Relaxed point defects in SrNb2Se4 (P212121)

Each is one defect in a periodic cell, named by the atoms that it adds and removes. Nearby atoms may have rearranged, and its site needn't be the most stable one. Unless it was free, the lattice is the bulk crystal's, which may come from another functional.

One interstitial Se atom (Nb32Se65Sr16, charge +2), relaxed in r2SCAN+rVV10:
113
Lattice="-14.0728 0 0 -7.0364 12.2168 0 0 0 -15.4773" pbc="T T T"
Se -11.43 4.36 -13.396
Se -15.084 10.829 -13.38
Se -7.797 10.828 -13.381
Se -13.194 1.513 -13.287
Se -9.682 1.507 -13.268
Se -6.174 1.538 -13.289
Se -2.634 1.526 -13.283
Se -4.393 4.522 -13.274
Se -14.975 4.622 -13.269
Se -7.923 4.622 -13.259
Se -13.295 7.534 -13.314
Se -9.584 7.529 -13.297
Se -16.738 7.627 -13.275
Se -6.144 7.636 -13.287
Se -18.463 10.63 -13.277
Se -11.429 10.751 -13.279
Nb -11.45 0.484 -11.625
Nb -7.933 0.507 -11.608
Nb -0.859 0.506 -11.617
Nb -4.413 0.581 -11.625
Nb -13.195 3.542 -11.643
Nb -9.697 3.527 -11.614
Nb -2.629 3.542 -11.616
Nb -6.172 3.563 -11.635
Nb -11.459 6.2 -11.628
Nb -15.032 6.58 -11.603
Nb -7.84 6.582 -11.597
Nb -4.417 6.602 -11.627
Se -11.442 8.612 -11.559
Nb -16.708 9.684 -11.617
Nb -6.166 9.702 -11.638
Nb -9.354 9.831 -11.628
Nb -13.515 9.862 -11.631
Se -9.697 1.467 -9.963
Se -2.632 1.486 -9.968
Se -13.198 1.569 -9.984
Se -6.166 1.598 -9.967
Se -7.91 4.55 -9.952
Se -4.4 4.563 -9.969
Se -16.758 7.585 -9.964
Se -6.131 7.703 -9.973
Se -18.473 10.671 -9.967
Se -11.455 4.389 -9.866
Se -14.958 4.554 -9.949
Se -9.577 7.489 -9.903
Se -13.36 7.657 -9.927
Se -15.076 10.774 -9.856
Se -11.398 10.819 -9.926
Se -7.803 10.756 -9.866
Sr -6.151 5.742 -7.758
Sr -9.606 3.396 -7.658
Sr -2.645 3.434 -7.693
Sr -13.179 5.692 -7.716
Sr -16.742 9.502 -7.664
Sr -9.645 9.562 -7.681
Sr -20.132 11.897 -7.712
Sr -13.215 11.862 -7.721
Se -9.665 1.444 -5.51
Se -2.619 1.466 -5.525
Se -13.196 1.61 -5.513
Se -6.166 1.604 -5.528
Se -14.949 4.602 -5.518
Se -11.416 4.582 -5.534
Se -7.901 4.617 -5.519
Se -4.395 4.589 -5.537
Se -16.693 7.553 -5.511
Se -9.659 7.575 -5.529
Se -13.197 7.701 -5.534
Se -6.156 7.704 -5.533
Se -18.459 10.691 -5.515
Se -14.952 10.704 -5.518
Se -11.431 10.701 -5.543
Se -7.893 10.725 -5.53
Nb -11.41 2.543 -3.884
Nb -4.377 2.541 -3.896
Nb -14.954 2.575 -3.865
Nb -7.926 2.575 -3.872
Nb -16.715 5.584 -3.853
Nb -13.168 5.622 -3.882
Nb -9.673 5.602 -3.861
Nb -6.133 5.625 -3.88
Nb -18.45 8.642 -3.888
Nb -14.953 8.67 -3.869
Nb -11.414 8.655 -3.899
Nb -7.916 8.682 -3.879
Nb -20.206 11.735 -3.873
Nb -13.174 11.733 -3.884
Nb -9.675 11.703 -3.867
Nb -16.708 11.693 -3.846
Se -9.666 1.53 -2.211
Se -2.625 1.534 -2.223
Se -13.185 1.556 -2.224
Se -6.162 1.56 -2.241
Se -11.43 4.522 -2.23
Se -4.403 4.509 -2.227
Se -14.93 4.653 -2.216
Se -7.898 4.657 -2.221
Se -16.705 7.632 -2.214
Se -13.182 7.662 -2.234
Se -9.667 7.652 -2.222
Se -6.152 7.66 -2.234
Se -18.473 10.617 -2.221
Se -11.434 10.634 -2.232
Se -14.925 10.754 -2.221
Se -7.9 10.76 -2.229
Sr -11.434 0.372 -0.059
Sr -4.408 0.437 -0.096
Sr -11.435 6.487 -0.073
Sr -4.404 6.473 -0.065
Sr -14.944 2.677 -0.012
Sr -7.934 2.685 -0.012
Sr -14.972 8.78 -0.029
Sr -7.902 8.785 -0.033

One interstitial Se atom (Nb32Se65Sr16, charge -2), relaxed in r2SCAN+rVV10:
113
Lattice="-14.0728 0 0 -7.0364 12.2168 0 0 0 -15.4773" pbc="T T T"
Sr -11.431 6.421 -15.467
Sr -14.578 8.835 -15.472
Sr -8.3 8.839 -15.471
Sr -15.056 2.668 -15.436
Sr -7.827 2.664 -15.436
Se -11.433 9.268 -15.424
Se -13.213 1.532 -13.265
Se -9.649 1.508 -13.251
Se -4.386 4.543 -13.275
Se -16.651 7.639 -13.268
Se -6.211 7.663 -13.28
Se -18.459 10.629 -13.259
Se -6.115 1.5 -13.225
Se -2.681 1.483 -13.21
Se -11.421 4.524 -13.193
Se -14.946 4.652 -13.232
Se -7.935 4.655 -13.24
Se -14.915 10.735 -13.198
Se -7.965 10.736 -13.202
Se -13.18 7.617 -13.12
Se -9.679 7.594 -13.109
Se -11.425 10.734 -12.953
Nb -11.445 0.494 -11.614
Nb -7.897 0.525 -11.552
Nb -0.876 0.522 -11.559
Nb -9.654 3.533 -11.572
Nb -13.208 3.564 -11.588
Nb -6.168 3.585 -11.614
Nb -2.632 3.552 -11.588
Nb -4.409 6.632 -11.635
Nb -16.702 9.653 -11.587
Nb -6.167 9.688 -11.606
Nb -14.949 6.615 -11.526
Nb -11.444 6.582 -11.502
Nb -7.889 6.616 -11.526
Nb -9.658 9.648 -11.468
Nb -13.21 9.679 -11.483
Nb -4.413 0.565 -11.436
Se -4.402 4.605 -9.972
Se -18.463 10.679 -9.953
Se -9.695 1.457 -9.935
Se -2.594 1.514 -9.874
Se -13.172 1.583 -9.947
Se -6.193 1.665 -9.879
Se -11.417 4.51 -9.904
Se -14.969 4.559 -9.913
Se -7.904 4.566 -9.914
Se -16.747 7.577 -9.94
Se -6.114 7.718 -9.941
Se -15.004 10.701 -9.89
Se -7.876 10.707 -9.889
Se -9.658 7.54 -9.845
Se -13.203 7.68 -9.846
Se -11.425 10.694 -9.807
Sr -13.184 5.634 -7.774
Sr -6.16 5.748 -7.769
Sr -20.171 11.857 -7.756
Sr -13.251 11.863 -7.781
Sr -9.615 3.406 -7.694
Sr -2.693 3.501 -7.707
Sr -16.737 9.501 -7.702
Sr -9.626 9.554 -7.688
Se -11.446 10.716 -5.673
Se -2.623 1.507 -5.57
Se -6.162 1.635 -5.576
Se -11.434 4.513 -5.578
Se -9.629 7.506 -5.626
Se -13.237 7.658 -5.633
Se -14.99 10.694 -5.571
Se -7.859 10.694 -5.571
Se -9.667 1.438 -5.519
Se -13.205 1.573 -5.516
Se -14.982 4.573 -5.535
Se -7.87 4.568 -5.536
Se -4.407 4.608 -5.51
Se -16.728 7.551 -5.51
Se -6.135 7.681 -5.518
Se -18.469 10.664 -5.516
Nb -11.417 8.62 -4.05
Nb -13.184 5.581 -3.954
Nb -9.662 11.715 -3.986
Nb -13.2 11.751 -4
Nb -14.97 2.547 -3.867
Nb -11.419 2.505 -3.884
Nb -7.913 2.544 -3.871
Nb -4.382 2.542 -3.899
Nb -9.672 5.542 -3.933
Nb -6.148 5.619 -3.853
Nb -14.949 8.649 -3.918
Nb -7.933 8.645 -3.921
Nb -20.21 11.714 -3.876
Nb -16.72 11.685 -3.857
Nb -16.714 5.588 -3.835
Nb -18.455 8.629 -3.849
Se -11.441 10.669 -2.513
Se -13.137 7.607 -2.363
Se -9.724 7.582 -2.351
Se -11.441 4.52 -2.277
Se -14.9 10.735 -2.271
Se -7.948 10.732 -2.275
Se -13.208 1.534 -2.204
Se -9.655 1.515 -2.192
Se -6.127 1.503 -2.238
Se -2.664 1.476 -2.228
Se -4.405 4.52 -2.193
Se -14.911 4.629 -2.223
Se -7.931 4.626 -2.22
Se -16.649 7.649 -2.182
Se -6.214 7.668 -2.196
Se -18.477 10.626 -2.201
Sr -4.404 0.024 -0.015
Sr -11.436 0.388 -0.017
Sr -4.401 6.585 -0.024

One interstitial Se atom (Nb32Se65Sr16, charge -4), loosely relaxed in r2SCAN+rVV10:
113
Lattice="-14.0728 0 0 -7.0364 12.2168 0 0 0 -15.4773" pbc="T T T"
Sr -4.508 6.643 -15.451
Sr -4.419 0.204 -15.357
Sr -11.59 0.273 -15.415
Sr -14.922 2.697 -15.448
Sr -7.932 2.692 -15.425
Sr -11.504 6.565 -15.423
Sr -14.823 8.81 -15.403
Sr -8.885 9.314 -15.221
Se -11.983 9.587 -14.858
Se -7.14 11.145 -13.904
Se -6.139 1.534 -13.295
Se -2.673 1.783 -13.319
Se -6.26 7.668 -13.253
Se -9.631 1.487 -13.238
Se -13.1 1.704 -13.225
Se -11.396 4.52 -13.175
Se -7.903 4.62 -13.183
Se -4.398 4.622 -13.225
Se -14.932 4.681 -13.189
Se -9.671 7.405 -13.153
Se -16.679 7.609 -13.19
Se -18.26 10.599 -13.207
Se -14.893 10.735 -13.194
Se -13.248 7.453 -13.096
Se -10.101 11.028 -12.907
Nb -0.882 0.567 -11.79
Nb -13.083 9.621 -11.679
Nb -6.123 9.779 -11.709
Nb -11.388 0.485 -11.597
Nb -7.828 0.528 -11.557
Nb -4.396 0.647 -11.594
Nb -6.124 3.533 -11.597
Nb -2.626 3.651 -11.554
Nb -4.448 6.663 -11.571
Nb -9.637 3.49 -11.536
Nb -13.193 3.611 -11.532
Nb -11.402 6.524 -11.451
Nb -7.969 6.577 -11.457
Nb -16.612 9.634 -11.523
Nb -14.973 6.587 -11.445
Nb -9.598 9.19 -11.332
Se -7.905 10.746 -10.061
Se -13.236 1.525 -10.013
Se -2.569 1.515 -9.979
Se -11.359 10.68 -9.984
Se -9.642 1.413 -9.897
Se -6.105 1.616 -9.872
Se -7.856 4.481 -9.891
Se -4.417 4.618 -9.914
Se -13.167 7.746 -9.869
Se -6.181 7.812 -9.935
Se -18.44 10.668 -9.946
Se -14.815 10.66 -9.938
Se -11.413 4.449 -9.848
Se -14.955 4.559 -9.818
Se -16.764 7.58 -9.848
Se -9.672 7.262 -9.559
Sr -13.13 5.744 -7.768
Sr -6.194 5.824 -7.792
Sr -20.21 11.816 -7.803
Sr -13.126 11.833 -7.779
Sr -9.604 3.422 -7.678
Sr -2.697 3.455 -7.709
Sr -16.657 9.601 -7.713
Sr -9.625 9.566 -7.747
Se -13.216 7.716 -5.55
Se -11.417 10.712 -5.579
Se -7.887 10.723 -5.558
Se -9.667 1.479 -5.494
Se -2.641 1.515 -5.532
Se -13.195 1.603 -5.539
Se -6.169 1.628 -5.528
Se -14.968 4.619 -5.538
Se -11.42 4.589 -5.537
Se -7.899 4.62 -5.499
Se -4.421 4.631 -5.518
Se -16.719 7.606 -5.517
Se -9.67 7.589 -5.534
Se -6.173 7.719 -5.514
Se -18.459 10.7 -5.534
Se -14.941 10.741 -5.529
Nb -14.965 2.582 -3.871
Nb -11.423 2.559 -3.872
Nb -4.393 2.577 -3.868
Nb -13.185 5.627 -3.903
Nb -9.686 5.613 -3.856
Nb -18.472 8.659 -3.865
Nb -14.966 8.694 -3.873
Nb -11.421 8.664 -3.915
Nb -7.944 8.693 -3.876
Nb -20.21 11.742 -3.887
Nb -9.651 11.739 -3.918
Nb -13.172 11.765 -3.903
Nb -7.924 2.572 -3.836
Nb -16.722 5.625 -3.848
Nb -6.151 5.663 -3.842
Nb -16.713 11.715 -3.848
Se -13.193 7.651 -2.268
Se -11.398 10.701 -2.34
Se -9.7 1.53 -2.167
Se -2.648 1.53 -2.197
Se -13.196 1.558 -2.224
Se -6.137 1.551 -2.194
Se -11.454 4.561 -2.213
Se -4.404 4.575 -2.185
Se -14.938 4.66 -2.222
Se -7.918 4.661 -2.193
Se -9.695 7.649 -2.218
Se -16.706 7.666 -2.179
Se -6.214 7.715 -2.196
Se -18.474 10.646 -2.226
Se -14.923 10.766 -2.22
Se -7.907 10.762 -2.248

One interstitial Se atom (Nb32Se65Sr16, charge +1, atomic moments summing to 0.7 μB), loosely relaxed in r2SCAN+rVV10:
113
Lattice="-14.0728 0 0 -7.0364 12.2168 0 0 0 -15.4773" pbc="T T T"
Se -11.427 4.372 -13.385
Se -15.074 10.827 -13.376
Se -7.799 10.83 -13.384
Se -13.19 1.517 -13.29
Se -9.681 1.507 -13.269
Se -6.175 1.536 -13.291
Se -2.632 1.528 -13.286
Se -4.393 4.517 -13.284
Se -14.975 4.613 -13.276
Se -7.918 4.61 -13.262
Se -13.316 7.527 -13.317
Se -9.556 7.512 -13.3
Se -16.746 7.633 -13.287
Se -6.139 7.641 -13.297
Se -18.46 10.635 -13.282
Se -11.428 10.774 -13.262
Nb -11.448 0.486 -11.626
Nb -7.934 0.508 -11.607
Nb -0.854 0.508 -11.62
Nb -4.411 0.597 -11.62
Nb -13.193 3.543 -11.641
Nb -9.696 3.524 -11.611
Nb -2.627 3.545 -11.622
Nb -6.168 3.559 -11.638
Nb -11.455 6.219 -11.615
Nb -15.049 6.573 -11.615
Nb -7.821 6.571 -11.601
Nb -4.417 6.602 -11.641
Nb -16.708 9.686 -11.62
Nb -6.161 9.705 -11.643
Nb -9.355 9.823 -11.628
Nb -13.501 9.856 -11.623
Se -11.434 8.618 -11.5
Se -9.697 1.466 -9.959
Se -2.622 1.5 -9.973
Se -13.196 1.571 -9.983
Se -6.171 1.605 -9.964
Se -7.901 4.537 -9.957
Se -14.962 4.554 -9.954
Se -4.399 4.566 -9.973
Se -16.768 7.582 -9.975
Se -6.114 7.703 -9.982
Se -18.471 10.672 -9.968
Se -11.453 4.392 -9.865
Se -9.516 7.457 -9.877
Se -13.413 7.634 -9.918
Se -15.075 10.772 -9.858
Se -7.8 10.756 -9.871
Se -11.391 10.881 -9.887
Sr -6.166 5.749 -7.77
Sr -9.608 3.402 -7.667
Sr -2.647 3.439 -7.701
Sr -13.182 5.698 -7.727
Sr -16.735 9.497 -7.678
Sr -9.654 9.553 -7.714
Sr -20.136 11.893 -7.718
Sr -13.218 11.865 -7.725
Se -9.667 1.448 -5.512
Se -2.621 1.467 -5.529
Se -13.194 1.609 -5.515
Se -6.169 1.604 -5.528
Se -14.949 4.601 -5.521
Se -11.417 4.583 -5.533
Se -7.904 4.617 -5.52
Se -4.399 4.59 -5.542
Se -16.694 7.555 -5.514
Se -9.664 7.58 -5.529
Se -13.196 7.699 -5.533
Se -6.157 7.702 -5.534
Se -18.459 10.689 -5.521
Se -14.955 10.702 -5.52
Se -11.433 10.696 -5.545
Se -7.899 10.72 -5.536
Nb -11.411 2.544 -3.881
Nb -4.38 2.541 -3.898
Nb -14.955 2.572 -3.868
Nb -7.927 2.575 -3.871
Nb -16.717 5.583 -3.856
Nb -13.17 5.621 -3.881
Nb -9.676 5.603 -3.859
Nb -6.135 5.624 -3.88
Nb -18.451 8.641 -3.889
Nb -14.953 8.67 -3.868
Nb -11.417 8.654 -3.896
Nb -7.919 8.682 -3.879
Nb -20.208 11.732 -3.878
Nb -13.176 11.73 -3.885
Nb -9.677 11.702 -3.871
Nb -16.712 11.694 -3.847
Se -9.667 1.53 -2.209
Se -2.628 1.532 -2.224
Se -13.186 1.552 -2.225
Se -6.162 1.557 -2.239
Se -11.432 4.529 -2.222
Se -4.404 4.509 -2.229
Se -14.933 4.65 -2.217
Se -7.9 4.656 -2.219
Se -16.706 7.631 -2.214
Se -13.181 7.66 -2.23
Se -9.672 7.651 -2.219
Se -6.154 7.66 -2.233
Se -18.476 10.618 -2.221
Se -11.435 10.634 -2.231
Se -14.927 10.753 -2.219
Se -7.903 10.759 -2.229
Sr -11.434 0.375 -0.055
Sr -4.408 0.427 -0.084
Sr -4.406 6.473 -0.062
Sr -14.946 2.671 -0.011
Sr -7.932 2.68 -0.008
Sr -11.435 6.501 -0.039
Sr -14.968 8.773 -0.018
Sr -7.911 8.779 -0.022

One interstitial Se atom (Nb32Se65Sr16, charge -1, atomic moments summing to 0.8 μB), relaxed in r2SCAN+rVV10:
113
Lattice="-14.0728 0 0 -7.0364 12.2168 0 0 0 -15.4773" pbc="T T T"
Sr -11.433 6.459 -15.472
Sr -14.663 8.827 -15.469
Sr -8.208 8.827 -15.467
Sr -15.028 2.669 -15.44
Sr -7.852 2.668 -15.44
Se -11.432 9.405 -15.434
Se -13.208 1.525 -13.266
Se -9.654 1.505 -13.252
Se -4.386 4.534 -13.277
Se -16.662 7.634 -13.266
Se -6.201 7.656 -13.278
Se -18.459 10.625 -13.257
Se -6.126 1.499 -13.236
Se -2.669 1.482 -13.222
Se -11.422 4.527 -13.212
Se -14.951 4.647 -13.238
Se -7.932 4.651 -13.244
Se -14.921 10.731 -13.202
Se -7.96 10.732 -13.204
Se -13.183 7.622 -13.138
Se -9.681 7.602 -13.128
Se -11.422 10.671 -12.972
Nb -11.445 0.489 -11.612
Nb -7.9 0.516 -11.56
Nb -0.873 0.516 -11.565
Nb -9.657 3.534 -11.581
Nb -2.634 3.546 -11.595
Nb -13.207 3.563 -11.599
Nb -6.167 3.578 -11.621
Nb -4.41 6.62 -11.635
Nb -16.702 9.651 -11.587
Nb -6.167 9.684 -11.606
Nb -4.413 0.546 -11.477
Nb -14.95 6.61 -11.54
Nb -11.445 6.581 -11.515
Nb -7.893 6.611 -11.541
Nb -9.649 9.634 -11.47
Nb -13.219 9.666 -11.486
Se -13.174 1.583 -9.952
Se -4.402 4.592 -9.972
Se -18.465 10.674 -9.952
Se -9.693 1.459 -9.939
Se -2.608 1.5 -9.894
Se -6.181 1.646 -9.9
Se -11.421 4.512 -9.917
Se -14.968 4.555 -9.923
Se -7.903 4.561 -9.923
Se -9.659 7.53 -9.853
Se -16.745 7.569 -9.945
Se -13.204 7.668 -9.856
Se -6.12 7.706 -9.948
Se -15.004 10.7 -9.892
Se -7.874 10.704 -9.89
Se -11.427 10.687 -9.824
Sr -13.185 5.634 -7.768
Sr -6.159 5.743 -7.765
Sr -20.171 11.861 -7.754
Sr -13.244 11.859 -7.775
Sr -9.625 3.411 -7.694
Sr -2.684 3.486 -7.708
Sr -16.736 9.497 -7.7
Sr -9.63 9.549 -7.688
Se -11.442 10.713 -5.655
Se -2.623 1.503 -5.557
Se -6.163 1.63 -5.565
Se -11.432 4.526 -5.564
Se -9.629 7.512 -5.609
Se -13.237 7.659 -5.618
Se -14.989 10.695 -5.564
Se -7.86 10.695 -5.565
Se -9.668 1.445 -5.514
Se -13.203 1.578 -5.512
Se -14.979 4.576 -5.527
Se -7.877 4.574 -5.528
Se -4.405 4.602 -5.51
Se -16.725 7.551 -5.506
Se -6.137 7.681 -5.516
Se -18.468 10.667 -5.515
Nb -11.418 8.615 -4.034
Nb -13.205 11.746 -3.981
Nb -9.654 11.711 -3.967
Nb -11.419 2.514 -3.878
Nb -7.914 2.549 -3.867
Nb -4.383 2.54 -3.892
Nb -14.968 2.552 -3.862
Nb -13.184 5.587 -3.936
Nb -9.673 5.552 -3.914
Nb -6.147 5.618 -3.853
Nb -18.455 8.631 -3.852
Nb -7.929 8.65 -3.91
Nb -14.951 8.652 -3.909
Nb -20.21 11.716 -3.873
Nb -16.72 11.687 -3.855
Nb -16.715 5.587 -3.833
Se -11.441 10.662 -2.499
Se -11.441 4.525 -2.26
Se -13.146 7.617 -2.341
Se -9.716 7.595 -2.328
Se -14.909 10.737 -2.262
Se -7.937 10.734 -2.264
Se -13.204 1.536 -2.204
Se -9.658 1.518 -2.193
Se -6.135 1.508 -2.235
Se -2.656 1.483 -2.223
Se -4.406 4.517 -2.194
Se -14.917 4.632 -2.217
Se -7.926 4.629 -2.216
Se -16.659 7.648 -2.184
Se -6.202 7.667 -2.197
Se -18.477 10.625 -2.204
Sr -4.403 0.124 -0.012
Sr -11.435 0.382 -0.017
Sr -4.399 6.567 -0.026

One interstitial Se atom (Nb32Se65Sr16, charge -3, atomic moments summing to 0.8 μB), loosely relaxed in r2SCAN+rVV10:
113
Lattice="-14.0728 0 0 -7.0364 12.2168 0 0 0 -15.4773" pbc="T T T"
Sr -14.92 2.708 -15.456
Sr -4.503 6.635 -15.462
Sr -4.444 0.228 -15.38
Sr -11.597 0.265 -15.422
Sr -7.932 2.686 -15.433
Sr -11.512 6.569 -15.429
Sr -14.84 8.805 -15.413
Sr -8.933 9.349 -15.269
Se -12.009 9.598 -14.872
Se -7.161 11.095 -13.844
Se -6.136 1.541 -13.277
Se -2.665 1.785 -13.319
Se -9.632 1.49 -13.24
Se -13.097 1.693 -13.232
Se -11.398 4.523 -13.177
Se -7.901 4.619 -13.194
Se -4.394 4.619 -13.227
Se -14.928 4.68 -13.186
Se -16.675 7.606 -13.187
Se -6.237 7.67 -13.234
Se -18.255 10.602 -13.202
Se -14.898 10.728 -13.195
Se -9.665 7.414 -13.136
Se -13.248 7.456 -13.098
Se -10.147 11.033 -12.952
Nb -0.879 0.58 -11.786
Nb -13.094 9.618 -11.673
Nb -6.089 9.755 -11.686
Nb -11.384 0.488 -11.594
Nb -7.839 0.521 -11.56
Nb -4.369 0.652 -11.595
Nb -6.128 3.555 -11.596
Nb -2.622 3.65 -11.554
Nb -4.437 6.656 -11.564
Nb -9.635 3.498 -11.54
Nb -13.188 3.602 -11.537
Nb -7.909 6.567 -11.466
Nb -16.613 9.633 -11.519
Nb -11.422 6.52 -11.446
Nb -14.965 6.589 -11.444
Nb -9.683 9.217 -11.323
Se -7.91 10.732 -10.084
Se -13.229 1.524 -10.012
Se -2.561 1.519 -9.974
Se -11.394 10.701 -9.967
Se -9.638 1.422 -9.899
Se -6.107 1.615 -9.893
Se -7.856 4.482 -9.889
Se -4.412 4.612 -9.909
Se -13.168 7.742 -9.867
Se -6.156 7.798 -9.929
Se -18.426 10.676 -9.934
Se -14.822 10.66 -9.934
Se -11.414 4.448 -9.847
Se -14.946 4.556 -9.824
Se -16.755 7.577 -9.846
Se -9.649 7.262 -9.586
Sr -13.14 5.738 -7.759
Sr -6.19 5.812 -7.777
Sr -20.219 11.816 -7.8
Sr -13.146 11.855 -7.762
Sr -9.61 3.423 -7.669
Sr -2.686 3.461 -7.7
Sr -16.649 9.589 -7.701
Sr -9.626 9.572 -7.743
Se -11.419 10.714 -5.581
Se -7.885 10.721 -5.559
Se -9.666 1.477 -5.494
Se -2.639 1.515 -5.532
Se -13.194 1.605 -5.541
Se -6.168 1.631 -5.52
Se -14.966 4.62 -5.533
Se -11.422 4.587 -5.536
Se -7.897 4.617 -5.496
Se -4.418 4.63 -5.514
Se -16.717 7.6 -5.515
Se -9.669 7.587 -5.538
Se -13.216 7.716 -5.55
Se -6.171 7.717 -5.513
Se -18.456 10.698 -5.537
Se -14.939 10.741 -5.524
Nb -14.963 2.581 -3.871
Nb -11.423 2.557 -3.873
Nb -4.387 2.577 -3.867
Nb -13.183 5.629 -3.902
Nb -9.685 5.608 -3.859
Nb -18.471 8.657 -3.867
Nb -14.965 8.693 -3.873
Nb -11.421 8.665 -3.918
Nb -7.941 8.692 -3.879
Nb -20.205 11.745 -3.892
Nb -9.648 11.739 -3.922
Nb -13.168 11.763 -3.901
Nb -7.929 2.574 -3.835
Nb -16.721 5.622 -3.846
Nb -6.149 5.661 -3.841
Nb -16.712 11.714 -3.849
Se -13.191 7.654 -2.269
Se -11.388 10.699 -2.34
Se -7.899 10.767 -2.255
Se -9.702 1.527 -2.167
Se -2.644 1.528 -2.198
Se -13.195 1.558 -2.225
Se -6.139 1.555 -2.198
Se -11.452 4.56 -2.213
Se -4.402 4.572 -2.183
Se -14.935 4.662 -2.222
Se -7.918 4.662 -2.193
Se -9.695 7.641 -2.224
Se -16.706 7.664 -2.181
Se -6.214 7.716 -2.197
Se -18.472 10.644 -2.23
Se -14.922 10.767 -2.22

Sr in place of one Nb atom (Nb31Se64Sr17, charge +1), relaxed in r2SCAN+rVV10:
112
Lattice="-14.0728 0 0 -7.0364 12.2168 0 0 0 -15.4773" pbc="T T T"
Sr -14.966 8.803 -15.457
Sr -7.926 8.817 -15.458
Sr -11.439 0.392 -15.444
Se -2.705 1.542 -13.3
Se -13.359 1.635 -13.309
Se -9.529 1.61 -13.294
Se -6.107 1.557 -13.301
Se -4.395 4.532 -13.282
Se -15.011 4.689 -13.293
Se -7.887 4.686 -13.298
Se -6.197 7.55 -13.306
Se -16.708 7.563 -13.278
Se -13.189 7.641 -13.276
Se -9.697 7.623 -13.271
Se -18.477 10.421 -13.335
Se -11.429 10.622 -13.277
Se -11.43 4.487 -13.215
Se -14.998 10.761 -13.245
Se -7.895 10.776 -13.229
Nb -4.41 0.494 -11.639
Nb -7.784 0.551 -11.599
Nb -1.026 0.586 -11.593
Nb -9.53 3.625 -11.594
Nb -6.169 3.593 -11.631
Nb -2.639 3.559 -11.614
Nb -13.347 3.665 -11.605
Nb -14.954 6.631 -11.606
Nb -11.454 6.589 -11.613
Nb -7.929 6.617 -11.601
Nb -4.425 6.588 -11.621
Nb -16.693 9.54 -11.605
Nb -6.186 9.525 -11.641
Nb -13.226 9.694 -11.632
Nb -9.66 9.661 -11.613
Sr -11.47 0.488 -11.489
Se -6.069 1.613 -9.971
Se -11.431 4.529 -9.981
Se -4.398 4.567 -9.962
Se -9.705 7.588 -9.955
Se -6.192 7.619 -9.951
Se -13.187 7.705 -9.97
Se -14.977 10.695 -9.965
Se -11.439 10.674 -9.972
Se -7.9 10.701 -9.98
Se -2.747 1.492 -9.947
Se -9.421 1.598 -9.874
Se -7.865 4.64 -9.907
Se -15.026 4.666 -9.926
Se -16.721 7.519 -9.944
Se -13.479 1.747 -9.821
Se -18.504 10.382 -9.849
Sr -13.17 5.725 -7.763
Sr -20.177 11.856 -7.775
Sr -13.22 11.858 -7.771
Sr -2.601 3.422 -7.687
Sr -9.647 3.492 -7.664
Sr -6.097 5.727 -7.71
Sr -16.664 9.494 -7.68
Sr -9.651 9.561 -7.708
Se -11.438 10.695 -5.555
Se -9.665 1.474 -5.513
Se -2.622 1.461 -5.522
Se -13.195 1.591 -5.517
Se -6.168 1.599 -5.531
Se -14.942 4.61 -5.516
Se -11.438 4.589 -5.523
Se -7.895 4.617 -5.507
Se -4.378 4.583 -5.52
Se -16.705 7.568 -5.496
Se -9.66 7.578 -5.533
Se -13.209 7.702 -5.535
Se -6.152 7.712 -5.516
Se -18.454 10.7 -5.524
Se -14.951 10.72 -5.515
Se -7.893 10.717 -5.53
Nb -11.419 2.539 -3.877
Nb -4.38 2.534 -3.892
Nb -14.953 2.567 -3.865
Nb -7.923 2.572 -3.863
Nb -13.173 5.632 -3.877
Nb -9.68 5.605 -3.86
Nb -6.126 5.633 -3.868
Nb -11.42 8.646 -3.903
Nb -18.452 8.662 -3.87
Nb -14.955 8.68 -3.862
Nb -7.924 8.681 -3.871
Nb -20.206 11.736 -3.87
Nb -13.175 11.731 -3.887
Nb -9.679 11.693 -3.874
Nb -16.711 5.592 -3.844
Nb -16.713 11.715 -3.845
Se -9.671 1.54 -2.192
Se -6.151 1.544 -2.237
Se -2.639 1.515 -2.227
Se -13.192 1.552 -2.207
Se -11.436 4.524 -2.228
Se -4.397 4.508 -2.216
Se -14.925 4.656 -2.222
Se -7.904 4.664 -2.225
Se -16.699 7.647 -2.202
Se -9.677 7.647 -2.211
Se -13.185 7.666 -2.221
Se -6.163 7.674 -2.219
Se -18.472 10.649 -2.207
Se -11.438 10.619 -2.247
Se -14.93 10.761 -2.216
Se -7.907 10.759 -2.225
Sr -4.411 0.346 -0.074
Sr -4.407 6.5 -0.068
Sr -15.041 2.715 -0.02
Sr -7.852 2.714 -0.017
Sr -11.441 6.458 -0.034
